Relaxed surfaces of AgCuAl2Se4 (I-42m)

Miller indices refer to the conventional cell with roughly a = 5.7 Å, c = 11.9 Å. A slab's termination, or an adsorbate's site, needn't be the most stable one. Unless it was free, the lattice is the bulk crystal's, which may come from another functional.

A (001) slab (3 Ag, 6 Al, 3 Cu and 12 Se atoms), relaxed in r2SCAN with the first 14 atoms held:
24
Lattice="5.5948 0 0 0 5.5948 0 0 0 32.0624" pbc="T T F"
Se 1.312 1.312 11.533
Se 4.282 4.282 11.533
Cu 0 0 13.087
Ag 2.797 2.797 13.087
Se 4.282 1.312 14.642
Se 1.312 4.282 14.642
Al 2.797 0 16.031
Al 0 2.797 16.031
Se 1.485 1.485 17.42
Se 4.11 4.11 17.42
Ag 0 0 18.975
Cu 2.797 2.797 18.975
Se 4.11 1.485 20.53
Se 1.485 4.11 20.53
Ag 0 0 8.167
Se 3.935 1.66 8.728
Se 1.66 3.935 8.728
Al 2.797 0 10.127
Al 0 2.797 10.127
Al 2.797 0 21.942
Al 0 2.797 21.942
Se 1.562 1.562 23.376
Se 4.033 4.033 23.376
Cu 0 0 23.555

A (102) slab (6 Ag, 12 Al, 6 Cu and 24 Se atoms), relaxed in r2SCAN:
48
Lattice="5.5948 0 0 0 16.2437 0 0 0 24.7784" pbc="T T F"
Se 0.927 6.153 6.734
Se 1.383 14.058 6.956
Se 1.589 2.335 7.345
Se 1.48 10.189 7.429
Ag 0.472 0.017 7.875
Al 0.36 4.275 7.938
Cu 0.404 8.112 7.889
Al 0.433 12.254 8.014
Ag 2.378 6.225 8.876
Cu 2.329 14.294 9.117
Se 3.985 12.333 9.224
Al 2.788 2.141 9.398
Se 4.109 4.196 9.443
Se 4.217 8.229 9.447
Al 2.843 10.189 9.387
Se 4.018 0.076 9.481
Se 1.265 2.253 11.298
Cu 0.007 4.337 11.332
Ag 5.56 12.366 11.3
Al 5.524 0.222 11.376
Se 1.384 6.322 11.407
Al 0.01 8.307 11.42
Se 1.483 10.233 11.401
Se 1.425 14.558 11.353
Se 4.223 0.172 13.426
Se 4.28 4.497 13.378
Al 2.807 6.424 13.358
Se 4.181 8.408 13.372
Cu 2.804 10.393 13.446
Al 2.726 14.508 13.403
Ag 2.762 2.365 13.478
Se 4.062 12.478 13.48
Se 1.419 6.502 15.332
Se 1.312 10.534 15.335
Se 1.221 14.655 15.297
Al 0.046 4.541 15.392
Al 5.586 12.589 15.38
Se 1.188 2.397 15.554
Cu 5.127 0.437 15.662
Ag 5.176 8.506 15.902
Al 3.23 2.476 16.764
Al 3.157 10.456 16.841
Cu 3.201 6.618 16.89
Ag 3.269 14.714 16.903
Se 4.277 4.541 17.35
Se 4.386 12.395 17.434
Se 4.18 0.672 17.823
Se 3.724 8.577 18.045

A (001) slab (3 Ag, 6 Al, 3 Cu and 12 Se atoms), relaxed in r2SCAN with the first 12 atoms held:
24
Lattice="5.5948 0 0 0 5.5948 0 0 0 30.5077" pbc="T T F"
Ag 0 0 11.533
Cu 2.797 2.797 11.533
Se 4.11 1.485 13.087
Se 1.485 4.11 13.087
Al 2.797 0 14.477
Al 0 2.797 14.477
Se 1.312 1.312 15.866
Se 4.282 4.282 15.866
Cu 0 0 17.42
Ag 2.797 2.797 17.42
Se 4.282 1.312 18.975
Se 1.312 4.282 18.975
Se 4.269 1.326 7.228
Se 1.326 4.269 7.228
Al 2.797 0 8.568
Al 0 2.797 8.568
Se 1.482 1.482 10.041
Se 4.113 4.113 10.041
Al 2.797 0 20.351
Al 0 2.797 20.351
Se 1.253 1.253 21.829
Se 4.342 4.342 21.829
Cu 2.797 2.797 22.194
Ag 0 0 23.958

A (103) slab (8 Ag, 16 Al, 8 Cu and 32 Se atoms), relaxed in r2SCAN with the first 22 atoms held:
64
Lattice="10.6263 0 0 2.9457 10.795 0 0 0 27.2526" pbc="T T F"
Se 2.491 3.759 11.501
Se 3.964 9.157 11.501
Cu 4.735 4.507 12.02
Cu 6.208 9.905 12.02
Se 6.287 2.723 12.539
Se 7.76 8.121 12.539
Al 8.575 3.459 12.823
Al 10.048 8.857 12.823
Se 9.99 1.534 13.206
Se 11.463 6.931 13.206
Ag 1.789 2.411 13.626
Ag 3.262 7.809 13.626
Se 3.432 0.424 14.046
Se 4.905 5.821 14.046
Al 5.629 1.364 14.43
Al 7.102 6.761 14.43
Se 8.699 4.965 14.714
Se 10.172 10.362 14.714
Cu 9.47 0.316 15.233
Cu 10.942 5.713 15.233
Se 1.869 3.929 15.752
Se 3.341 9.327 15.752
Se 4.833 8.409 7.629
Se 3.12 3.371 7.673
Se 7.009 2.752 7.819
Se 8.666 8.178 7.89
Ag 3.582 10.488 8.019
Al 5.179 3.912 8.619
Al 6.814 9.283 8.676
Se 12.207 6.744 9.186
Cu 8.669 3.225 9.31
Cu 10.481 8.377 9.334
Se 10.593 1.637 9.37
Al 2.336 2.287 9.587
Al 3.792 7.535 9.659
Se 3.888 0.425 10.077
Ag 6.373 1.617 10.084
Se 5.437 5.789 10.107
Ag 7.889 7.02 10.082
Se 9.273 4.787 10.918
Se 10.727 10.143 10.876
Al 10.03 0.15 11.234
Al 11.565 5.586 11.179
Al 5.636 10.053 16.02
Al 4.141 4.705 16.07
Se 5.72 2.862 16.326
Se 7.158 8.216 16.384
Se 11.003 7.189 17.128
Se 9.578 1.748 17.193
Ag 8.065 4.059 17.171
Ag 9.506 9.477 17.171
Al 2.688 7.821 17.586
Al 1.224 2.606 17.672
Se 2.938 0.841 17.879
Cu 5.38 1.228 17.932
Cu 6.529 6.542 17.932
Se 4.198 6.024 18.06
Al 8.679 0.044 18.607
Al 10.191 5.463 18.605
Ag 4.379 10.256 19.247
Se 8.01 5.45 19.355
Se 9.486 10.776 19.45
Se 11.685 3.952 19.573
Se 12.888 9.077 19.637

A (105) slab (5 Ag, 10 Al, 5 Cu and 20 Se atoms), relaxed in r2SCAN with the first 17 atoms held:
40
Lattice="5.5948 0 0 -2.7974 15.1757 0 0 0 26.5664" pbc="T T F"
Al 2.797 13.739 10.998
Se 1.312 9.253 11.38
Ag 2.797 4.862 11.541
Se 1.312 0.471 11.703
Al 0 11.161 12.084
Se 4.282 6.834 12.398
Cu 0 2.284 12.626
Se 1.485 12.91 12.855
Al 2.797 8.583 13.169
Se 1.312 4.097 13.55
Ag 0 14.881 13.712
Se -1.485 10.49 13.873
Al 0 6.004 14.254
Se 4.282 1.678 14.568
Cu 2.797 12.303 14.797
Se 1.485 7.753 15.025
Al 2.797 3.426 15.34
Se 1.972 2.269 8.088
Ag 0.209 0.576 8.172
Se 1.311 14.28 9.14
Se 1.445 5.797 9.307
Al 0.676 3.67 9.544
Al 2.94 1.049 9.959
Ag 2.957 10.407 10.018
Se -1.05 12.23 10.141
Se 4.333 2.921 10.722
Cu 0.413 7.081 10.869
Se -1.443 14.104 15.678
Se 4.27 5.211 16.094
Ag -0.338 9.438 16.193
Al 0.037 0.826 16.439
Cu 3.287 7.318 16.522
Se 1.365 11.518 16.553
Se 1.284 2.803 17.153
Al 0.079 13.38 17.49
Cu 2.855 1.392 17.876
Al 3.242 10.932 17.942
Se 3.851 8.731 18.253
Se 1.639 15.063 18.332
Se -1.256 12.534 19.22
